Relaxed structures: P-6m2 WC(10-11) on P63/mmc Hf(0001)

7 cells of WC(10-11) on 9 of Hf(0001), with [4-51-3] along [5-4-10]; the film is strained by +2.9% and −0.4% in the plane and −0.6% along its normal. The learned potential PET-MAD placed the film on the substrate, for up to three pairs of terminations. DFT then relaxed up to 6 Å on each side of the interface, with the rest of the substrate held and the rest of the film rigid, and the same atoms of each slab alone.

The interface (49 C, 45 Hf and 49 W atoms), relaxed in r2SCAN+rVV10:
143
Lattice="-1.5914 8.269 0 -9.5482 0 0 0 0 38.4" pbc="T T F"
Hf -7.96 0.919 7.296
Hf -4.778 0.919 7.296
Hf -1.595 0.919 7.296
Hf -9.552 3.675 7.296
Hf -6.369 3.675 7.296
Hf -3.186 3.675 7.296
Hf -7.96 6.431 7.296
Hf -4.778 6.431 7.296
Hf -1.595 6.431 7.296
Hf -9.549 1.836 9.717
Hf -6.366 1.836 9.717
Hf -3.183 1.836 9.717
Hf -7.957 4.593 9.717
Hf -4.775 4.593 9.717
Hf -1.592 4.593 9.717
Hf -9.549 7.349 9.717
Hf -6.366 7.349 9.717
Hf -3.183 7.349 9.717
Hf -7.957 0.919 12.279
Hf -4.774 0.919 12.279
Hf -1.591 0.919 12.279
Hf -9.548 3.675 12.279
Hf -6.365 3.675 12.279
Hf -3.183 3.675 12.279
Hf -7.957 6.431 12.279
Hf -4.774 6.431 12.279
Hf -1.591 6.431 12.279
Hf -6.318 1.796 14.728
Hf -9.597 1.868 14.738
Hf -7.972 4.557 14.694
Hf -9.591 7.354 14.696
Hf -3.188 1.854 14.83
Hf -4.729 4.633 14.805
Hf -1.597 4.613 14.789
Hf -6.296 7.362 14.778
Hf -3.173 7.353 14.824
Hf -8 1.025 17.097
Hf -6.459 3.735 17.115
Hf -7.987 6.541 17.075
Hf -9.501 3.732 17.296
Hf -5.046 0.915 17.382
Hf -1.57 0.951 17.485
Hf -3.296 3.716 17.473
Hf -5.035 6.48 17.5
Hf -1.482 6.488 17.487
W -9.163 1.931 19.537
W -7.184 5.39 19.509
C -6.779 7.659 19.518
W -8.982 7.811 19.493
W -3.494 0.844 19.579
W -5.334 3.134 19.57
W -1.453 4.343 19.576
W -3.278 6.734 19.595
C -7 1.725 19.682
C -4.964 5.354 19.715
C -1.317 0.641 19.783
C -3.148 3.021 19.764
C -8.861 4.088 19.76
C -10.666 6.513 19.791
W -5.709 0.895 21.314
W -7.531 3.262 21.341
W -3.67 4.482 21.347
W -5.493 6.821 21.308
W -1.842 2.124 21.363
W -9.355 5.646 21.355
W -1.618 8.023 21.364
C -3.548 0.74 21.7
C -9.219 1.925 21.707
C -5.364 3.101 21.7
C -1.495 4.3 21.723
C -7.178 5.469 21.673
C -3.326 6.661 21.719
C -8.986 7.826 21.674
W -7.911 1.06 23.236
W -4.057 2.247 23.231
W -9.733 3.427 23.245
W -5.875 4.61 23.232
W -2.008 5.795 23.245
W -7.688 6.969 23.227
W -3.831 8.156 23.235
C -5.751 0.887 23.533
C -1.888 2.073 23.549
C -7.568 3.251 23.546
C -3.709 4.436 23.546
C -9.387 5.616 23.549
C -5.527 6.796 23.533
C -1.657 7.981 23.551
W -4.444 0.028 25.1
W -0.579 1.21 25.1
W -6.263 2.391 25.1
W -2.398 3.572 25.1
W -8.081 4.753 25.1
W -4.216 5.935 25.1
W -9.9 7.116 25.1
C -7.959 1.032 25.421
C -4.094 2.213 25.421
C -9.778 3.394 25.421
C -5.913 4.576 25.421
C -2.048 5.757 25.421
C -7.732 6.938 25.421
C -3.867 8.12 25.421
W -6.651 0.171 26.981
W -2.786 1.352 26.981
W -8.47 2.533 26.981
W -4.605 3.714 26.981
W -10.288 4.896 26.981
W -6.424 6.077 26.981
W -2.559 7.258 26.981
C -0.619 1.172 27.291
C -6.302 2.353 27.291
C -2.438 3.534 27.291
C -8.121 4.716 27.291
C -4.256 5.897 27.291
C -9.94 7.078 27.291
C -6.075 8.26 27.291
W -8.855 0.314 28.875
W -4.99 1.495 28.875
W -1.125 2.676 28.875
W -6.809 3.858 28.875
W -2.944 5.039 28.875
W -8.628 6.22 28.875
W -4.763 7.401 28.875
C -6.681 0.145 29.172
C -2.816 1.326 29.172
C -8.5 2.507 29.172
C -4.635 3.688 29.172
C -10.319 4.87 29.172
C -6.454 6.051 29.172
C -2.589 7.232 29.172
W -1.476 0.49 30.713
W -7.16 1.671 30.713
W -3.295 2.852 30.713
W -8.978 4.034 30.713
W -5.114 5.215 30.713
W -1.249 6.396 30.713
W -6.932 7.577 30.713
C -8.923 0.258 31
C -5.058 1.44 31
C -1.194 2.621 31
C -6.877 3.802 31
C -3.012 4.984 31
C -8.696 6.165 31
C -4.831 7.346 31

The strained slab of P-6m2 WC(10-11) alone (49 C and 49 W atoms), relaxed in r2SCAN+rVV10:
98
Lattice="-1.5914 8.269 0 -9.5482 0 0 0 0 25.6" pbc="T T F"
W -3.514 0.825 7.086
W -9.197 2.006 7.086
W -5.333 3.187 7.086
W -1.468 4.368 7.086
W -7.152 5.549 7.086
W -3.287 6.731 7.086
W -8.97 7.912 7.086
C -1.358 0.642 7.308
C -7.042 1.824 7.308
C -3.177 3.005 7.308
C -8.86 4.186 7.308
C -4.996 5.368 7.308
C -10.679 6.549 7.308
C -6.814 7.73 7.308
W -5.737 0.958 8.869
W -1.873 2.14 8.869
W -7.556 3.321 8.869
W -3.691 4.502 8.869
W -9.375 5.683 8.869
W -5.51 6.865 8.869
W -1.645 8.046 8.869
C -3.562 0.786 9.168
C -9.245 1.968 9.168
C -5.38 3.149 9.168
C -1.516 4.33 9.168
C -7.199 5.511 9.168
C -3.334 6.693 9.168
C -9.018 7.874 9.168
W -7.944 1.107 10.743
W -4.08 2.288 10.743
W -9.763 3.469 10.743
W -5.898 4.651 10.743
W -2.034 5.832 10.743
W -7.717 7.013 10.743
W -3.852 8.194 10.743
C -5.776 0.93 11.058
C -1.912 2.111 11.058
C -7.595 3.292 11.058
C -3.73 4.473 11.058
C -9.414 5.655 11.058
C -5.549 6.836 11.058
C -1.684 8.017 11.058
W -4.471 0.068 12.612
W -0.606 1.25 12.612
W -6.289 2.431 12.612
W -2.425 3.612 12.612
W -8.108 4.794 12.612
W -4.243 5.975 12.612
W -9.927 7.156 12.612
C -7.986 1.072 12.932
C -4.121 2.253 12.932
C -9.805 3.435 12.932
C -5.94 4.616 12.932
C -2.075 5.797 12.932
C -7.758 6.978 12.932
C -3.894 8.16 12.932
W -6.678 0.211 14.492
W -2.813 1.392 14.492
W -8.496 2.573 14.492
W -4.632 3.755 14.492
W -10.315 4.936 14.492
W -6.451 6.117 14.492
W -2.586 7.298 14.492
C -4.511 0.031 14.802
C -0.646 1.212 14.802
C -6.329 2.393 14.802
C -2.465 3.575 14.802
C -8.148 4.756 14.802
C -4.283 5.937 14.802
C -9.967 7.119 14.802
W -8.882 0.354 16.386
W -5.017 1.535 16.386
W -1.152 2.716 16.386
W -6.836 3.898 16.386
W -2.971 5.079 16.386
W -8.655 6.26 16.386
W -4.79 7.442 16.386
C -6.708 0.185 16.684
C -2.843 1.366 16.684
C -8.527 2.547 16.684
C -4.662 3.729 16.684
C -10.345 4.91 16.684
C -6.481 6.091 16.684
C -2.616 7.273 16.684
W -1.503 0.53 18.224
W -7.187 1.711 18.224
W -3.322 2.892 18.224
W -9.005 4.074 18.224
W -5.141 5.255 18.224
W -1.276 6.436 18.224
W -6.959 7.617 18.224
C -8.95 0.298 18.511
C -5.085 1.48 18.511
C -1.22 2.661 18.511
C -6.904 3.842 18.511
C -3.039 5.024 18.511
C -8.723 6.205 18.511
C -4.858 7.386 18.511
